Relaxed structures from a DFT study of interstitial Mg in Al7BN8 (Cm)

They can include metastable forms and reference structures, such as a clean host or a free molecule. Learned potentials proposed many of the starting structures, and made any amorphous part.

A periodic cell (Al42B6MgN48), relaxed in DD-RSH-CAM:
97
Lattice="9.7657 0 0.0055 4.8829 -9.1373 0.0027 -0.0177 0 -10.5579" pbc="T T T"
Al 9.936 -9.129 -10.483
Al 5.084 -6.106 -10.541
Al 4.855 -3.057 -10.512
N 8.061 -3.062 -10.486
Al 9.937 -3.083 -10.484
N 3.178 -0.012 -10.489
Al 9.739 -0.017 -10.51
N 5.539 -7.662 -9.644
Al 7.369 -7.672 -9.64
Al 12.35 -7.52 -9.574
Al 2.582 -4.691 -9.579
N 5.539 -4.55 -9.645
Al 7.369 -4.538 -9.639
Al 7.388 -1.564 -9.596
Al 2.505 -1.51 -9.598
N 5.495 -1.545 -9.582
N 10.379 -1.529 -9.58
N 10.318 -7.461 -9.512
N 10.319 -4.75 -9.513
B 10.889 -6.107 -8.684
N 13.023 -7.931 -7.922
N 3.258 -4.278 -7.929
N 7.793 -7.767 -7.762
Al 9.619 -7.773 -7.769
Al 5.061 -7.71 -7.849
Al 5.061 -4.502 -7.85
N 7.793 -4.442 -7.761
Al 9.619 -4.44 -7.769
Al 4.943 -1.543 -7.803
Al 9.826 -1.532 -7.801
N 7.917 -1.753 -7.742
N 3.033 -1.321 -7.743
N 10.257 -6.106 -7.202
Mg 12.494 -6.105 -7.069
N 5.458 -6.106 -6.953
N 10.429 -3.05 -6.95
Al 2.525 -2.961 -6.952
B 2.434 -0.048 -6.95
N 5.547 -0.024 -6.952
Al 7.322 -6.106 -6.931
N 5.743 -3.012 -6.932
B 7.317 -3.027 -6.948
N 0.86 -0.063 -6.936
Al 7.408 -0.113 -6.949
N 3.012 -0.015 -5.352
Al 9.886 -6.106 -5.273
N 7.894 -3.059 -5.349
Al 4.914 -6.106 -5.158
N 8.007 -6.106 -5.224
Al 5.018 -3.053 -5.2
N 3.138 -3.042 -5.208
Al 9.785 -3.041 -5.222
Al 0.134 -0.022 -5.203
Al 4.902 -0.032 -5.224
N 8.021 -0.032 -5.205
N 12.841 -6.105 -5.028
N 10.392 -7.64 -4.357
N 10.391 -4.571 -4.357
Al 12.289 -7.682 -4.273
N 5.541 -7.633 -4.302
Al 7.403 -7.609 -4.327
N 5.54 -4.579 -4.302
Al 7.402 -4.602 -4.326
Al 2.523 -4.529 -4.279
Al 2.515 -1.56 -4.309
N 10.4 -1.564 -4.29
N 5.517 -1.51 -4.293
Al 7.398 -1.515 -4.305
Al 9.864 -7.618 -2.573
Al 9.864 -4.594 -2.574
N 12.819 -7.806 -2.45
Al 4.976 -7.66 -2.536
N 7.952 -7.498 -2.484
N 7.951 -4.714 -2.483
Al 4.976 -4.551 -2.536
N 3.054 -4.405 -2.456
N 3.062 -1.651 -2.473
Al 4.977 -1.541 -2.518
Al 9.86 -1.533 -2.515
N 7.946 -1.423 -2.47
N 10.607 -9.125 -1.682
N 5.748 -6.106 -1.747
B 7.342 -6.106 -1.734
N 10.465 -6.106 -1.708
Al 12.32 -6.105 -1.693
B 2.491 -3.072 -1.66
Al 7.414 -3.059 -1.653
N 10.606 -3.086 -1.682
N 5.573 -3.048 -1.656
N 0.691 -0.025 -1.66
Al 2.532 -0.015 -1.656
B 7.375 -0.002 -1.657
N 7.839 -6.106 -0.116
Al 9.662 -6.106 -0.092
N 2.964 -3.065 -0.103
N 7.849 -0.009 -0.1
N 3.262 -6.106 -0.038

A periodic cell (Al42B6MgN48, charge -1, net moment 1 μB), relaxed in DD-RSH-CAM:
97
Lattice="9.7657 0 0.0055 4.8829 -9.1373 0.0027 -0.0177 0 -10.5579" pbc="T T T"
Al 9.925 -9.121 -10.484
Al 5.072 -6.114 -10.539
Al 4.875 -3.057 -10.528
N 8.064 -3.064 -10.527
Al 9.938 -3.083 -10.491
N 3.167 -0.019 -10.483
Al 9.735 -0.023 -10.515
N 5.538 -4.554 -9.653
Al 7.371 -4.542 -9.668
N 5.532 -7.668 -9.638
Al 7.363 -7.68 -9.629
Al 12.346 -7.515 -9.56
Al 2.583 -4.682 -9.578
Al 7.391 -1.564 -9.625
Al 2.508 -1.517 -9.594
N 5.496 -1.541 -9.592
N 10.383 -1.534 -9.576
N 10.312 -7.458 -9.511
N 10.323 -4.747 -9.51
B 10.882 -6.101 -8.684
N 13.018 -7.918 -7.901
Al 5.059 -4.503 -7.858
N 3.252 -4.283 -7.922
N 7.794 -7.771 -7.752
Al 9.619 -7.771 -7.767
Al 5.057 -7.708 -7.842
N 7.79 -4.45 -7.795
Al 9.614 -4.431 -7.764
N 7.917 -1.744 -7.777
Al 4.944 -1.541 -7.812
Al 9.825 -1.538 -7.799
N 3.035 -1.325 -7.74
N 10.251 -6.103 -7.199
Mg 12.484 -6.102 -7.058
N 5.463 -6.102 -6.954
N 5.732 -3.011 -6.953
B 7.317 -3.025 -6.975
N 5.55 -0.024 -6.954
Al 7.327 -6.095 -6.929
Al 2.52 -2.962 -6.941
N 10.424 -3.049 -6.93
N 0.859 -0.062 -6.936
Al 7.414 -0.121 -6.945
B 2.437 -0.045 -6.944
N 7.872 -3.061 -5.458
N 3.02 -0.012 -5.354
Al 9.883 -6.107 -5.268
Al 4.927 -6.102 -5.154
N 8.006 -6.091 -5.217
Al 5.033 -3.053 -5.203
N 3.149 -3.044 -5.204
Al 9.752 -3.042 -5.181
Al 0.136 -0.022 -5.201
Al 4.913 -0.037 -5.221
N 8.022 -0.049 -5.196
N 12.853 -6.109 -5.026
N 10.395 -7.642 -4.358
N 10.41 -4.586 -4.368
Al 12.295 -7.687 -4.266
N 5.543 -7.633 -4.302
Al 7.406 -7.605 -4.322
N 5.556 -4.577 -4.304
Al 7.434 -4.555 -4.297
Al 2.531 -4.534 -4.271
Al 2.525 -1.559 -4.302
Al 7.431 -1.561 -4.273
N 5.533 -1.513 -4.295
N 10.42 -1.549 -4.297
Al 9.857 -7.604 -2.57
Al 9.809 -4.545 -2.593
Al 4.966 -7.676 -2.533
N 7.946 -7.537 -2.481
Al 4.999 -4.559 -2.535
N 3.074 -4.402 -2.452
N 3.08 -1.661 -2.466
Al 9.81 -1.575 -2.533
Al 5 -1.537 -2.518
N 12.813 -7.767 -2.444
N 7.911 -4.838 -2.433
N 7.902 -1.292 -2.408
N 10.588 -9.101 -1.673
N 5.729 -6.134 -1.736
B 7.332 -6.144 -1.726
N 10.451 -6.078 -1.718
Al 12.308 -6.082 -1.692
B 2.507 -3.069 -1.658
Al 7.46 -3.058 -1.744
N 10.641 -3.086 -1.666
N 5.599 -3.049 -1.667
N 0.679 -0.052 -1.667
Al 2.521 -0.038 -1.658
B 12.254 -9.111 -1.648
N 12.728 -9.12 -0.074
N 7.833 -6.132 -0.095
Al 9.657 -6.099 -0.1
N 2.987 -3.063 -0.095
N 13.016 -6.099 -0.024

A periodic cell (Al42B6MgN48, charge -2), relaxed in DD-RSH-CAM:
97
Lattice="9.7657 0 0.0055 4.8829 -9.1373 0.0027 -0.0177 0 -10.5579" pbc="T T T"
N 8.054 -9.127 -10.501
Al 9.946 -9.135 -10.506
Al 14.613 -9.125 -10.456
N 12.916 -6.158 -10.478
Al 5.028 -6.11 -10.493
Al 9.818 -6.124 -10.513
N 8.014 -3.013 -10.505
Al 4.949 -3.042 -10.449
N 3.108 -3.059 -10.326
N 10.407 -4.585 -9.657
N 10.434 -1.535 -9.673
N 5.563 -7.627 -9.602
Al 7.427 -7.642 -9.595
N 10.437 -7.598 -9.594
Al 2.544 -4.644 -9.566
N 5.554 -4.58 -9.601
Al 7.418 -4.537 -9.617
Al 2.549 -1.481 -9.567
N 5.577 -1.518 -9.605
Al 7.476 -1.422 -9.553
Al 12.36 -7.719 -9.525
Al 9.86 -4.538 -7.867
Al 9.77 -1.461 -7.906
Al 4.891 -7.683 -7.849
N 7.989 -7.748 -7.762
Al 9.916 -7.614 -7.816
Al 4.968 -4.632 -7.831
N 7.952 -4.519 -7.778
Al 5.031 -1.508 -7.835
N 12.771 -7.279 -7.656
N 3.054 -4.675 -7.742
N 7.898 -1.878 -7.69
N 3.099 -1.344 -7.749
Al 7.508 -0.001 -7.152
N 10.509 -9.132 -6.974
N 5.564 -6.149 -6.966
Al 7.407 -6.142 -6.956
N 10.585 -6.023 -6.963
N 5.727 -3.104 -7.027
B 7.337 -3.13 -7.015
Al 2.545 -3.007 -6.994
N 10.454 -3.006 -7.021
N 0.906 -0.032 -6.97
B 2.523 -0.016 -6.96
B 12.264 -6.017 -6.932
N 12.735 -6.035 -5.351
N 7.84 -3.104 -5.375
Al 9.662 -3.041 -5.403
N 3.009 -0.007 -5.392
Al 4.876 -6.108 -5.262
Al 5.09 -3.066 -5.28
N 3.251 -3.039 -5.321
Al 0.194 -0.026 -5.252
Al 4.915 0.001 -5.286
N 8.092 -0.01 -5.311
N 8.067 -6.106 -5.216
Al 9.942 -6.058 -5.225
Al 12.303 -7.645 -4.401
N 5.552 -4.617 -4.37
Al 7.385 -4.632 -4.356
N 5.563 -1.5 -4.407
Al 7.399 -1.488 -4.446
N 5.531 -7.621 -4.323
Al 7.419 -7.606 -4.332
N 10.407 -7.619 -4.343
Al 2.604 -4.451 -4.289
N 10.356 -1.69 -4.252
Al 2.61 -1.619 -4.318
N 10.333 -4.4 -4.247
B 10.902 -3.041 -3.423
N 3.277 -1.23 -2.66
N 12.827 -7.817 -2.558
Al 9.857 -7.62 -2.562
N 3.277 -4.854 -2.625
Al 5.081 -4.651 -2.574
Al 5.087 -1.448 -2.61
N 7.815 -1.406 -2.582
Al 4.97 -7.624 -2.546
N 7.947 -7.407 -2.478
N 7.822 -4.717 -2.481
Al 9.647 -4.713 -2.502
Al 9.635 -1.369 -2.506
N 10.272 -3.043 -1.938
B 12.23 -9.103 -1.755
Mg 2.737 -3.043 -1.794
N 5.569 -9.129 -1.671
N 10.636 -9.091 -1.718
Al 7.43 -9.044 -1.673
Al 12.331 -6.217 -1.675
N 5.77 -6.145 -1.673
B 7.351 -6.123 -1.678
N 10.464 -6.107 -1.695
N 5.496 -3.042 -1.696
Al 7.361 -3.023 -1.664
N 7.888 -0.009 -0.305
N 7.938 -6.09 -0.093
Al 9.903 -3.046 -0.001

A periodic cell (Al42B6MgN48, charge -3, net moment 1 μB), relaxed in DD-RSH-CAM:
97
Lattice="9.7657 0 0.0055 4.8829 -9.1373 0.0027 -0.0177 0 -10.5579" pbc="T T T"
Al 4.885 -9.126 -10.554
N 8.008 -9.128 -10.504
Al 5.03 -6.12 -10.548
Al 9.716 -6.127 -10.53
N 12.904 -6.101 -10.538
Al 9.849 -3.051 -10.541
Al 4.998 -0.017 -10.518
N 10.355 -4.598 -9.666
Al 12.214 -4.615 -9.685
Al 7.391 -1.567 -9.713
Al 2.506 -1.498 -9.652
N 10.405 -1.505 -9.669
N 5.502 -7.649 -9.597
Al 7.422 -7.591 -9.562
N 10.393 -7.621 -9.622
Al 12.268 -7.584 -9.631
N 5.5 -4.582 -9.64
Al 7.427 -4.649 -9.602
N 5.499 -1.574 -9.616
Al 9.803 -7.649 -7.863
N 2.929 -4.784 -7.851
Al 4.772 -4.646 -7.947
Al 9.795 -4.621 -7.886
N 7.966 -4.019 -7.858
Al 10.02 -1.506 -7.876
N 8.075 -1.44 -7.919
Al 4.982 -7.594 -7.82
N 12.821 -7.481 -7.786
N 2.955 -1.473 -7.783
Al 4.871 -1.546 -7.845
N 7.914 -8.07 -7.698
Al 7.543 -6.336 -7.257
B 7.981 -2.712 -7.194
N 10.585 -6.137 -7.005
B 12.201 -6.123 -7.026
N 5.616 -6.032 -6.988
N 5.159 -3.126 -6.982
N 10.455 -3.081 -6.991
B 2.465 -0.119 -6.95
N 0.82 -0.007 -6.96
N 5.561 -0.046 -6.995
Al 12.287 -9.097 -6.937
Al 2.547 -3.132 -6.947
Mg 6.666 -4.291 -6.31
N 7.963 -2.816 -5.72
N 12.732 -6.094 -5.504
N 7.979 -5.974 -5.352
N 3.001 -0.052 -5.353
Al 9.872 -6.087 -5.271
Al 4.908 -0.013 -5.261
N 12.875 -9.136 -5.193
Al 4.848 -6.082 -5.204
Al 4.813 -2.98 -5.178
Al 9.793 -3.039 -5.234
Al 0.095 -0.005 -5.229
N 2.989 -3.077 -5.142
N 5.525 -7.599 -4.376
N 10.37 -7.626 -4.356
Al 7.398 -7.546 -4.409
N 5.612 -4.51 -4.435
Al 12.276 -7.612 -4.321
Al 2.491 -4.631 -4.284
N 10.365 -4.584 -4.33
Al 7.437 -1.624 -4.268
Al 2.453 -1.547 -4.282
N 5.495 -1.503 -4.33
N 10.362 -1.524 -4.314
Al 7.564 -4.41 -4.065
Al 4.92 -7.599 -2.6
N 7.942 -7.557 -2.568
Al 9.85 -7.606 -2.563
Al 4.944 -4.616 -2.625
N 12.772 -7.777 -2.457
Al 9.828 -4.579 -2.534
N 3.048 -1.642 -2.467
Al 4.982 -1.543 -2.546
Al 9.77 -1.515 -2.546
N 7.94 -4.927 -2.363
N 3.017 -4.338 -2.437
N 7.887 -1.235 -2.394
Al 7.436 -3.063 -1.846
N 5.543 -9.121 -1.718
Al 7.385 -9.13 -1.683
N 10.568 -9.133 -1.698
B 12.245 -9.106 -1.679
B 7.385 -6.178 -1.695
N 5.712 -6.131 -1.737
N 10.456 -6.101 -1.687
Al 12.304 -6.078 -1.731
N 5.562 -3.089 -1.741
B 2.472 -3.021 -1.694
N 10.596 -3.028 -1.708
N 7.857 -6.191 -0.216
N 12.768 -9.114 -0.077
N 3.017 -3.045 -0.087
Al 4.933 -3.083 -0.013
N 8.002 -3.085 -0.031

A periodic cell (Al42B6MgN48, charge -4), relaxed in DD-RSH-CAM:
97
Lattice="9.7657 0 0.0055 4.8829 -9.1373 0.0027 -0.0177 0 -10.5579" pbc="T T T"
N 8.066 -9.076 -10.476
Al 9.955 -9.127 -10.504
N 12.952 -6.16 -10.476
Al 5.075 -6.111 -10.507
N 8.015 -3.053 -10.479
Al 9.882 -3.051 -10.545
Al 4.856 -9.113 -10.434
Al 9.742 -6.125 -10.439
Al 4.981 -3.051 -10.438
N 3.138 -3.05 -10.317
N 10.45 -4.567 -9.675
N 10.451 -1.536 -9.675
N 5.606 -7.615 -9.609
N 10.488 -7.622 -9.607
Al 2.567 -4.643 -9.561
N 5.587 -4.585 -9.602
Al 2.567 -1.457 -9.56
N 5.586 -1.515 -9.603
Al 7.486 -1.431 -9.552
Al 12.39 -7.731 -9.519
Al 7.505 -7.501 -9.519
Al 7.487 -4.678 -9.549
Al 4.93 -7.685 -7.862
Al 9.816 -7.558 -7.857
Al 9.775 -4.61 -7.9
Al 9.772 -1.482 -7.903
Al 5.012 -4.622 -7.832
Al 5.014 -1.484 -7.831
N 3.085 -4.69 -7.736
N 7.892 -4.315 -7.66
N 7.886 -1.781 -7.664
N 3.09 -1.411 -7.736
N 7.925 -7.954 -7.645
N 12.805 -7.284 -7.644
Al 12.365 -9.096 -7.129
Al 7.48 -6.14 -7.136
N 10.485 -9.091 -6.983
N 5.601 -6.149 -6.986
N 5.703 -3.053 -7.013
Al 2.528 -3.049 -6.992
B 7.333 -3.049 -6.989
N 10.436 -3.047 -7.035
N 10.63 -6.021 -6.946
B 12.277 -6.022 -6.928
N 0.871 -0.079 -6.949
B 2.513 -0.077 -6.93
Al 9.653 -3.049 -5.414
Al 9.783 -9.128 -5.291
N 12.95 -9.134 -5.283
Al 4.899 -6.111 -5.294
N 8.066 -6.104 -5.287
N 12.76 -6.037 -5.339
N 3.229 -3.051 -5.304
Al 5.067 -3.051 -5.281
N 7.834 -3.048 -5.335
N 2.995 -0.063 -5.344
Al 9.931 -6.061 -5.242
Al 0.169 -0.041 -5.246
Al 7.417 -7.608 -4.394
Al 12.3 -7.629 -4.391
N 5.544 -4.611 -4.393
Al 7.383 -4.626 -4.419
N 5.544 -1.49 -4.392
Al 7.383 -1.473 -4.417
N 5.525 -7.627 -4.344
N 10.407 -7.61 -4.342
Al 2.595 -4.465 -4.282
Al 2.596 -1.636 -4.281
N 10.34 -4.404 -4.243
N 10.34 -1.696 -4.241
B 10.885 -3.048 -3.418
N 12.827 -7.813 -2.558
Al 4.969 -7.628 -2.563
Al 9.851 -7.611 -2.56
N 7.942 -7.425 -2.561
N 3.264 -4.847 -2.614
N 7.816 -4.695 -2.567
Al 5.074 -4.648 -2.594
Al 5.074 -1.454 -2.593
N 7.813 -1.401 -2.563
N 3.264 -1.25 -2.614
Al 9.636 -4.73 -2.491
Al 9.634 -1.37 -2.487
N 10.26 -3.05 -1.931
B 12.234 -9.118 -1.76
B 7.354 -6.12 -1.765
Mg 2.717 -3.049 -1.769
N 5.574 -9.123 -1.669
N 10.634 -9.095 -1.724
Al 7.439 -9.018 -1.654
Al 12.323 -6.219 -1.653
N 5.752 -6.144 -1.728
N 10.459 -6.114 -1.67
N 5.509 -3.051 -1.698
Al 7.374 -3.051 -1.652
N 7.904 -6.077 -0.33
N 7.899 -0.023 -0.322

A periodic cell (Al42B6MgN48, charge +2), relaxed in HSE06:
97
Lattice="9.7657 0 0.0055 4.8829 -9.1373 0.0027 -0.0177 0 -10.5579" pbc="T T T"
Al 4.861 -9.085 -10.503
N 7.997 -9.123 -10.531
N 8.035 -2.987 -10.529
Al 9.902 -2.991 -10.514
Al 4.978 -0.012 -10.538
N 12.944 -6.098 -10.412
Al 7.486 -7.519 -9.828
N 10.256 -7.566 -9.656
Al 12.087 -7.628 -9.658
Al 2.499 -4.471 -9.697
N 5.581 -4.538 -9.665
Al 7.447 -4.492 -9.67
N 5.532 -7.571 -9.582
N 10.387 -4.559 -9.607
Al 2.489 -1.457 -9.614
N 5.465 -1.54 -9.594
Al 7.364 -1.535 -9.612
N 10.384 -1.449 -9.589
Mg 4.022 -6.252 -8.399
N 7.875 -7.318 -8.004
N 3.313 -4.351 -8.033
Al 9.74 -7.577 -7.863
Al 5.19 -4.29 -7.873
Al 6.042 -7.713 -7.793
Al 9.858 -4.52 -7.83
N 7.939 -4.267 -7.789
N 7.936 -1.583 -7.762
Al 9.831 -1.551 -7.831
Al 4.944 -1.453 -7.814
N 12.482 -7.48 -7.726
N 3.036 -1.372 -7.695
N 10.345 -9.076 -6.964
N 5.56 -6.031 -7.05
Al 7.45 -5.833 -6.957
Al 2.546 -3.093 -6.975
N 10.468 -3.045 -6.961
N 10.492 -6.087 -6.921
N 5.801 -2.886 -6.929
B 7.4 -2.917 -6.947
N 0.933 -0.14 -6.884
Al 7.323 -0.005 -6.936
B 11.927 -6.481 -6.735
B 2.396 -0.471 -6.682
N 12.669 -6.167 -5.408
N 7.896 -3.02 -5.374
Al 4.847 -6.103 -5.324
N 2.981 -0.085 -5.343
N 7.979 -6.079 -5.235
Al 9.833 -6.08 -5.157
N 3.134 -3.078 -5.23
Al 5.01 -3.021 -5.218
Al 9.786 -3.041 -5.24
Al 0.077 -0.015 -5.195
Al 4.883 -0.011 -5.232
N 7.984 0 -5.222
N 5.474 -7.584 -4.381
Al 7.352 -7.585 -4.358
N 5.472 -4.605 -4.391
Al 7.362 -4.572 -4.35
Al 12.227 -7.685 -4.276
N 10.349 -7.642 -4.314
Al 2.483 -4.566 -4.34
N 10.383 -4.538 -4.321
Al 2.481 -1.625 -4.281
N 5.505 -1.494 -4.316
Al 7.383 -1.494 -4.319
N 10.372 -1.546 -4.3
Al 4.961 -7.614 -2.587
Al 4.956 -4.529 -2.603
N 12.812 -7.736 -2.463
Al 9.841 -7.588 -2.533
N 7.925 -7.471 -2.527
N 7.936 -4.664 -2.538
Al 9.864 -4.547 -2.548
N 3.052 -4.445 -2.496
N 3.046 -1.646 -2.491
Al 4.968 -1.52 -2.548
Al 9.832 -1.485 -2.524
N 7.922 -1.359 -2.479
N 5.737 -6.066 -1.806
B 7.38 -6.029 -1.783
N 5.539 -9.099 -1.672
Al 7.378 -9.128 -1.703
N 10.6 -9.124 -1.705
N 10.47 -6.067 -1.697
B 2.468 -2.994 -1.7
N 5.559 -3.039 -1.708
Al 7.397 -3.022 -1.69
N 10.607 -3.014 -1.704
B 7.342 0.001 -1.691
Al 12.308 -6.08 -1.646
N 7.896 -5.997 -0.242
N 2.992 -2.982 -0.169
N 12.734 -9.118 -0.077
Al 5.148 -6.052 -0.078
Al 9.782 -6.029 -0.014
Al 4.893 -3.033 0.003

A periodic cell (Al42B6MgN48, charge +2), relaxed in DD-RSH-CAM:
97
Lattice="9.7657 0 0.0055 4.8829 -9.1373 0.0027 -0.0177 0 -10.5579" pbc="T T T"
Al 4.863 -9.084 -10.504
N 7.996 -9.119 -10.531
N 8.033 -2.986 -10.529
Al 9.901 -2.99 -10.513
Al 4.976 -0.01 -10.537
N 12.943 -6.097 -10.408
Al 7.487 -7.515 -9.829
N 10.256 -7.565 -9.657
Al 12.085 -7.625 -9.657
Al 2.502 -4.468 -9.697
N 5.583 -4.535 -9.667
Al 7.445 -4.489 -9.672
N 5.536 -7.569 -9.583
N 10.39 -4.556 -9.607
Al 2.487 -1.453 -9.616
N 5.465 -1.536 -9.595
Al 7.364 -1.534 -9.613
N 10.384 -1.449 -9.589
Mg 4.017 -6.251 -8.392
N 7.875 -7.313 -8.008
N 3.316 -4.349 -8.036
Al 9.74 -7.578 -7.864
Al 5.188 -4.291 -7.877
Al 6.047 -7.711 -7.797
Al 9.86 -4.519 -7.83
N 7.94 -4.27 -7.789
N 7.937 -1.582 -7.762
Al 9.834 -1.551 -7.83
Al 4.946 -1.454 -7.814
N 12.477 -7.478 -7.725
N 3.038 -1.377 -7.693
N 5.561 -6.032 -7.053
N 10.345 -9.078 -6.964
Al 7.45 -5.833 -6.96
Al 2.549 -3.095 -6.976
N 10.47 -3.046 -6.961
N 10.487 -6.09 -6.917
N 5.799 -2.89 -6.932
B 7.398 -2.918 -6.947
N 0.939 -0.137 -6.885
Al 7.322 -0.004 -6.935
B 11.92 -6.485 -6.73
B 2.398 -0.475 -6.68
N 12.667 -6.17 -5.406
N 7.897 -3.02 -5.372
Al 4.848 -6.104 -5.325
N 2.982 -0.09 -5.342
N 7.976 -6.079 -5.237
Al 9.829 -6.081 -5.155
N 3.133 -3.081 -5.23
Al 5.01 -3.023 -5.219
Al 9.786 -3.042 -5.241
Al 0.08 -0.016 -5.196
Al 4.882 -0.013 -5.232
N 7.984 -0.001 -5.222
N 5.474 -7.585 -4.38
Al 7.35 -7.585 -4.359
N 5.471 -4.605 -4.39
Al 7.361 -4.574 -4.351
Al 12.226 -7.688 -4.276
N 10.347 -7.643 -4.314
Al 2.48 -4.567 -4.34
N 10.381 -4.539 -4.321
Al 2.48 -1.628 -4.28
N 5.505 -1.496 -4.318
Al 7.382 -1.494 -4.321
N 10.373 -1.547 -4.301
Al 4.962 -7.614 -2.586
Al 4.957 -4.53 -2.602
N 12.812 -7.734 -2.465
Al 9.842 -7.587 -2.534
N 7.926 -7.473 -2.528
N 7.936 -4.662 -2.539
Al 9.865 -4.547 -2.547
N 3.053 -4.448 -2.497
N 3.046 -1.645 -2.492
Al 4.969 -1.521 -2.55
Al 9.833 -1.485 -2.525
N 7.923 -1.362 -2.48
N 5.735 -6.066 -1.8
B 7.38 -6.029 -1.78
N 5.54 -9.099 -1.673
Al 7.377 -9.127 -1.702
N 10.598 -9.125 -1.705
N 10.47 -6.067 -1.697
B 2.468 -2.992 -1.697
N 5.559 -3.039 -1.709
Al 7.396 -3.021 -1.689
N 10.605 -3.013 -1.703
B 7.341 0 -1.69
Al 12.306 -6.08 -1.645
N 7.9 -5.996 -0.239
N 2.994 -2.98 -0.166
N 12.736 -9.116 -0.073
Al 5.147 -6.05 -0.073
Al 9.785 -6.027 -0.014
Al 4.894 -3.029 0.001

A periodic cell (Al42B6MgN48, charge +1, atomic moments summing to 0.6 μB), relaxed in r2SCAN:
97
Lattice="9.7657 0 0.0055 4.8829 -9.1373 0.0027 -0.0177 0 -10.5579" pbc="T T T"
Al 4.879 -9.097 -10.522
Al 5.055 -6.056 -10.491
Al 9.764 -6.102 -10.52
N 12.954 -6.053 -10.481
N 8.062 -3.032 -10.538
Al 9.93 -3.031 -10.527
N 3.187 -0.009 -10.487
Al 5.054 -0.006 -10.491
Al 7.395 -7.652 -9.591
N 5.506 -7.598 -9.579
N 10.391 -7.601 -9.577
Al 12.28 -7.549 -9.588
Al 2.467 -4.589 -9.639
N 10.395 -4.59 -9.641
Al 7.496 -4.549 -9.636
Al 2.467 -1.475 -9.639
Al 7.496 -1.517 -9.637
N 10.394 -1.472 -9.642
N 5.499 -4.361 -9.501
N 5.499 -1.7 -9.501
B 5.899 -3.031 -8.688
N 8.085 -4.801 -7.93
N 8.086 -1.262 -7.932
Al 4.946 -7.606 -7.802
Al 9.828 -7.595 -7.8
N 2.915 -4.682 -7.774
Al 4.741 -4.717 -7.757
Al 9.915 -4.622 -7.844
N 2.915 -1.384 -7.775
Al 9.915 -1.441 -7.845
Al 4.741 -1.345 -7.758
N 7.92 -7.805 -7.745
N 12.804 -7.398 -7.742
N 5.414 -3.03 -7.212
Mg 7.615 -3.031 -7.006
N 5.728 -9.086 -6.94
B 7.312 -9.092 -6.949
N 10.431 -9.104 -6.94
Al 12.285 -9.035 -6.945
Al 7.404 -6.167 -6.947
N 5.548 -6.096 -6.943
N 10.61 -6.114 -6.939
B 12.195 -6.109 -6.946
Al 2.42 -3.033 -6.936
N 10.318 -3.031 -6.943
N 7.888 -9.123 -5.356
N 12.771 -6.079 -5.354
Al 5.003 -3.031 -5.263
Al 5.015 -9.117 -5.198
Al 9.78 -9.099 -5.215
N 12.904 -9.113 -5.206
Al 4.897 -6.1 -5.217
N 8.023 -6.089 -5.208
Al 9.899 -6.083 -5.196
N 3.129 -3.032 -5.24
Al 9.797 -3.033 -5.138
N 7.954 -3.032 -5.007
N 5.514 -4.568 -4.365
N 5.513 -1.494 -4.365
N 5.525 -7.574 -4.297
Al 7.405 -7.58 -4.309
N 10.409 -7.625 -4.295
Al 12.288 -7.622 -4.306
Al 7.409 -4.614 -4.26
N 10.431 -4.559 -4.298
Al 2.526 -4.536 -4.332
Al 2.524 -1.529 -4.332
Al 7.407 -1.45 -4.26
N 10.429 -1.505 -4.3
Al 4.981 -4.547 -2.585
Al 4.979 -1.515 -2.585
N 12.834 -7.715 -2.469
Al 4.982 -7.601 -2.527
Al 9.866 -7.598 -2.526
N 7.953 -7.488 -2.471
Al 9.867 -4.587 -2.534
N 3.072 -4.423 -2.487
N 3.069 -1.642 -2.487
Al 9.868 -1.475 -2.535
N 7.948 -4.731 -2.435
N 7.949 -1.335 -2.435
N 5.582 -9.105 -1.661
Al 7.423 -9.127 -1.661
B 12.263 -9.123 -1.668
B 7.381 -6.082 -1.67
N 10.466 -6.093 -1.659
Al 12.307 -6.075 -1.657
N 5.726 -6.049 -1.684
B 2.456 -3.034 -1.736
N 5.582 -3.03 -1.725
Al 7.431 -3.033 -1.693
N 10.613 -3.03 -1.728
N 5.724 -0.011 -1.684
N 12.75 -9.092 -0.103
N 7.87 -6.111 -0.105
N 2.959 -3.032 -0.103
Al 4.787 -3.031 -0.119
